Relaxed structures: I-42d AgAlS2(101) on Amm2 BaTiO3(010)

2 cells of AgAlS2(101) on 3 of BaTiO3(010), with [010] along [001]; the film is strained by +1.4% and −0.4% in the plane and −0.3% along its normal. The learned potential PET-MAD placed the film on the substrate, for up to three pairs of terminations. DFT then relaxed up to 6 Å on each side of the interface, with the rest of the substrate held and the rest of the film rigid, and the same atoms of each slab alone.

The strained slab of I-42d AgAlS2(101) alone (16 Ag, 16 Al and 32 S atoms), relaxed in r2SCAN+rVV10:
64
Lattice="0 5.6833 0 -11.9147 0 0 0 0 32" pbc="T T F"
S -4.906 2.681 6.667
S -10.864 5.523 6.668
S -8.537 2.52 7.461
S -2.58 5.362 7.461
Al -6.522 1.661 7.665
Al -0.565 4.502 7.665
Al -10.259 1.291 8.224
Al -4.302 4.133 8.224
S -0.161 2.625 8.75
S -6.118 5.466 8.749
Ag -2.188 1.187 9.45
Ag -8.145 4.029 9.45
S -9.814 0.16 10.146
S -3.857 3.001 10.146
Ag -5.693 1.327 10.727
Ag -11.65 4.169 10.727
S -7.658 2.734 11.604
S -1.7 5.576 11.604
Al -9.371 1.326 12.015
Al -3.414 4.168 12.015
S -11.208 2.487 12.631
S -5.251 5.329 12.631
Al -1.127 1.326 13.254
Al -7.085 4.167 13.254
S -2.839 2.74 13.661
S -8.797 5.582 13.661
Ag -4.796 1.331 14.495
Ag -10.753 4.172 14.495
S -0.684 0.141 15.119
S -6.641 2.982 15.119
Ag -8.493 1.341 15.745
Ag -2.536 4.183 15.745
S -10.462 2.735 16.585
S -4.505 5.577 16.585
Al -0.265 1.326 16.989
Al -6.222 4.168 16.989
S -2.102 2.487 17.605
S -8.059 5.329 17.605
Al -3.936 1.326 18.228
Al -9.893 4.167 18.228
S -5.648 2.74 18.635
S -11.605 5.582 18.635
Ag -7.604 1.331 19.468
Ag -1.647 4.172 19.468
S -3.492 0.141 20.093
S -9.449 2.982 20.093
Ag -11.273 1.308 20.737
Ag -5.316 4.149 20.737
S -1.303 2.742 21.555
S -7.26 5.583 21.555
Al -3.01 1.32 21.949
Al -8.967 4.162 21.949
S -4.859 2.462 22.594
S -10.816 5.303 22.594
Al -6.656 1.244 23.312
Al -0.699 4.086 23.312
S -8.492 2.609 23.541
S -2.534 5.451 23.541
Ag -10.792 1.629 24.069
Ag -4.835 4.47 24.069
Ag -1.628 1.511 24.85
Ag -7.586 4.352 24.85
S -6.164 0.474 25.326
S -0.207 3.315 25.326

The interface (16 Ag, 16 Al, 21 Ba, 63 O, 32 S and 21 Ti atoms), relaxed in r2SCAN+rVV10:
169
Lattice="0 5.6833 0 -11.9147 0 0 0 0 53.76" pbc="T T F"
O -9.931 1.417 7.005
O -5.96 1.417 7.005
O -1.988 1.417 7.005
Ba -11.912 0.006 8.064
Ba -7.94 0.006 8.064
Ba -3.968 0.006 8.064
Ti -9.919 2.628 8.248
Ti -5.948 2.628 8.248
Ti -1.976 2.628 8.248
O -7.948 3.015 8.162
O -3.977 3.015 8.162
O -0.005 3.015 8.162
O -9.932 4.432 9.548
O -5.961 4.432 9.548
O -1.989 4.432 9.548
O -9.928 1.513 9.668
O -5.957 1.513 9.668
O -1.985 1.513 9.668
O -7.946 0.065 10.997
O -3.975 0.065 10.997
O -0.003 0.065 10.997
Ba -11.912 2.854 11.047
Ba -7.94 2.854 11.047
Ba -3.969 2.854 11.047
Ti -9.923 5.599 10.994
Ti -5.951 5.599 10.994
Ti -1.98 5.599 10.994
O -9.929 4.354 12.411
O -5.957 4.354 12.411
O -1.986 4.354 12.411
O -9.929 1.513 12.457
O -5.957 1.513 12.457
O -1.986 1.513 12.457
Ba -7.943 0.007 13.851
Ba -3.972 0.007 13.851
Ba 0 0.007 13.851
Ti -9.929 2.783 13.851
Ti -5.957 2.783 13.851
Ti -1.986 2.783 13.851
O -7.943 2.919 13.851
O -3.972 2.919 13.851
O 0 2.919 13.851
O -9.929 1.513 15.245
O -5.957 1.513 15.245
O -1.986 1.513 15.245
O -9.929 4.354 15.292
O -5.957 4.354 15.292
O -1.986 4.354 15.292
O -7.943 0.078 16.686
O -3.972 0.078 16.686
O 0 0.078 16.686
Ba -7.943 2.849 16.686
Ba -3.972 2.849 16.686
Ba 0 2.849 16.686
Ti -9.929 5.625 16.686
Ti -5.957 5.625 16.686
Ti -1.986 5.625 16.686
O -9.929 1.513 18.126
O -5.957 1.513 18.126
O -1.986 1.513 18.126
O -9.929 4.354 18.079
O -5.957 4.354 18.079
O -1.986 4.354 18.079
Ba -7.943 0.007 19.52
Ba -3.972 0.007 19.52
Ba 0 0.007 19.52
Ti -9.929 2.783 19.52
Ti -5.957 2.783 19.52
Ti -1.986 2.783 19.52
O -7.943 2.919 19.52
O -3.972 2.919 19.52
O 0 2.919 19.52
O -9.915 1.518 20.887
O -5.95 1.515 20.91
O -1.981 1.524 20.888
O -9.913 4.343 21.003
O -5.946 4.344 20.995
O -1.978 4.35 20.994
Ba -7.964 2.873 22.302
Ba -3.956 2.87 22.328
Ba -0.023 2.857 22.315
O -11.864 0.081 22.376
O -7.887 0.075 22.37
O -3.944 0.075 22.38
Ti -9.994 5.608 22.403
Ti -6.014 5.635 22.361
Ti -2.047 5.609 22.412
O -9.882 1.53 23.663
O -5.943 1.515 23.734
O -1.982 1.528 23.683
O -1.933 4.455 23.842
O -9.904 4.457 23.877
O -5.929 4.463 23.862
Ti -9.966 2.661 25.05
Ti -6.021 2.801 24.996
Ti -2.007 2.631 25.118
O -11.875 2.927 25.081
O -7.94 3.024 25.128
O -3.851 3.067 25.113
Ba -7.895 0.096 25.445
Ba -4.036 0.068 25.413
Ba -0.018 5.64 25.401
O -9.897 1.444 26.349
O -2.021 1.348 26.357
O -5.794 1.822 26.435
Ag -5.671 3.372 27.938
S -0.562 3.521 28.081
S -6.527 5.563 28.339
Ag -10.953 1.669 28.392
Ag -1.98 1.474 28.804
Ag -8.159 4.17 29.532
S -4.23 2.427 29.819
S -10.268 5.51 29.835
Al -0.157 4.146 30.148
Al -5.938 0.964 30.201
S -1.996 5.316 30.739
S -7.783 2.178 30.847
Al -3.711 3.976 31.411
Al -9.72 1.231 31.498
S -11.423 2.691 31.807
S -5.424 5.334 31.937
Ag -7.437 3.954 32.642
Ag -1.406 1.174 32.675
S -9.2 0.005 33.312
S -3.242 2.847 33.312
Ag -5.094 1.206 33.938
Ag -11.052 4.047 33.938
S -7.064 2.599 34.778
S -1.106 5.441 34.778
Al -8.78 1.19 35.182
Al -2.823 4.032 35.182
S -10.618 2.352 35.798
S -4.66 5.193 35.798
Al -0.537 1.19 36.421
Al -6.494 4.032 36.421
S -2.249 2.605 36.828
S -8.206 5.446 36.828
Ag -4.205 1.195 37.661
Ag -10.163 4.036 37.661
S -0.093 0.005 38.285
S -6.051 2.847 38.285
Ag -7.903 1.206 38.912
Ag -1.945 4.047 38.912
S -9.872 2.599 39.751
S -3.914 5.441 39.751
Al -11.589 1.19 40.156
Al -5.631 4.032 40.156
S -1.511 2.352 40.772
S -7.469 5.193 40.772
Al -3.345 1.19 41.394
Al -9.303 4.032 41.394
S -5.057 2.605 41.802
S -11.014 5.446 41.802
Ag -7.017 1.208 42.677
Ag -1.06 4.049 42.677
S -2.902 0.024 43.265
S -8.859 2.866 43.265
Ag -10.539 1.048 43.947
Ag -4.581 3.89 43.947
S -0.631 2.494 44.649
S -6.588 5.336 44.649
Al -2.446 1.165 45.186
Al -8.403 4.007 45.186
Al -6.181 1.548 45.708
Al -0.224 4.39 45.708
S -4.167 2.394 45.946
S -10.124 5.236 45.946
S -7.796 2.549 46.731
S -1.838 5.39 46.731

The strained slab of I-42d AgAlS2(101) alone (16 Ag, 16 Al and 32 S atoms), relaxed in r2SCAN+rVV10:
64
Lattice="0 5.6833 0 -11.9147 0 0 0 0 32" pbc="T T F"
S -6.497 0.304 6.684
S -0.54 3.146 6.684
Ag -11.049 1.313 7.106
Ag -5.092 4.155 7.106
Ag -1.869 1.429 7.919
Ag -7.826 4.271 7.919
S -4.155 2.452 8.449
S -10.112 5.294 8.449
Al -5.984 1.081 8.69
Al -0.026 3.923 8.69
S -7.784 2.288 9.412
S -1.826 5.13 9.411
Al -9.633 1.15 10.05
Al -3.676 3.992 10.05
S -11.333 2.577 10.437
S -5.375 5.419 10.437
Ag -1.361 1.143 11.263
Ag -7.318 3.985 11.263
S -3.195 2.812 11.905
S -9.152 5.654 11.905
Ag -5.047 1.171 12.531
Ag -11.004 4.013 12.531
S -7.016 2.565 13.371
S -1.059 5.406 13.371
Al -8.733 1.156 13.775
Al -2.776 3.997 13.775
S -10.57 2.317 14.391
S -4.613 5.159 14.391
Al -0.49 1.155 15.014
Al -6.447 3.997 15.014
S -2.201 2.57 15.421
S -8.159 5.412 15.421
Ag -4.158 1.16 16.255
Ag -10.116 4.002 16.255
S -6.003 2.812 16.879
S -0.046 5.654 16.879
Ag -7.855 1.171 17.505
Ag -1.898 4.013 17.505
S -9.825 2.565 18.345
S -3.867 5.406 18.345
Al -11.541 1.156 18.749
Al -5.584 3.997 18.749
S -1.464 2.317 19.365
S -7.421 5.159 19.365
Al -3.298 1.155 19.988
Al -9.255 3.997 19.988
S -5.01 2.57 20.395
S -10.967 5.412 20.395
Ag -6.97 1.173 21.27
Ag -1.012 4.015 21.27
S -8.812 2.831 21.858
S -2.854 5.673 21.858
Ag -10.491 1.014 22.54
Ag -4.534 3.855 22.54
S -0.583 2.46 23.242
S -6.541 5.302 23.242
Al -2.399 1.131 23.779
Al -8.356 3.973 23.779
Al -6.134 1.514 24.301
Al -0.177 4.355 24.301
S -4.12 2.36 24.539
S -10.077 5.202 24.539
S -7.748 2.514 25.324
S -1.791 5.356 25.324
